Relaxed structures: CaMg2P2

In CaMg2P2, every Mg atom was replaced by Be or Cu. Each began in the structure of CaMg2P2, and the atoms and the lattice relaxed within its symmetry.

CaMg2P2 (P-3m1), relaxed in vdW-DF3-opt1 (Quantum ESPRESSO):
{"group": "P-3m1", "cell": {"a": 4.213, "c": 6.874}, "sites": [["Ca", "1a", 0, 0, 0], ["Mg", "2d", "1/3", "2/3", 0.3643], ["P", "2d", "1/3", "2/3", 0.75]]}

CaMg2P2 (P-3m1), relaxed in r2SCAN+rVV10 (VASP):
{"group": "P-3m1", "cell": {"a": 4.219, "c": 6.925}, "sites": [["Ca", "1a", 0, 0, 0], ["Mg", "2d", "1/3", "2/3", 0.3651], ["P", "2d", "1/3", "2/3", 0.7465]]}

CaBe2P2 (P-3m1), relaxed in vdW-DF3-opt1 (Quantum ESPRESSO):
{"group": "P-3m1", "cell": {"a": 3.72, "c": 6.549}, "sites": [["Be", "2d", "1/3", "2/3", 0.3758], ["Ca", "1a", 0, 0, 0], ["P", "2d", "1/3", "2/3", 0.7174]]}

CaBe2P2 (P-3m1), relaxed in r2SCAN+rVV10 (VASP):
{"group": "P-3m1", "cell": {"a": 3.737, "c": 6.597}, "sites": [["Be", "2d", "1/3", "2/3", 0.3775], ["Ca", "1a", 0, 0, 0], ["P", "2d", "1/3", "2/3", 0.7161]]}

CaCu2P2 (P-3m1), relaxed in PBEsol (Quantum ESPRESSO) (doubtful: two programs disagree under PBEsol):
{"group": "P-3m1", "cell": {"a": 3.846, "c": 6.548}, "sites": [["Ca", "1a", 0, 0, 0], ["Cu", "2d", "1/3", "2/3", 0.3688], ["P", "2d", "1/3", "2/3", 0.7214]]}
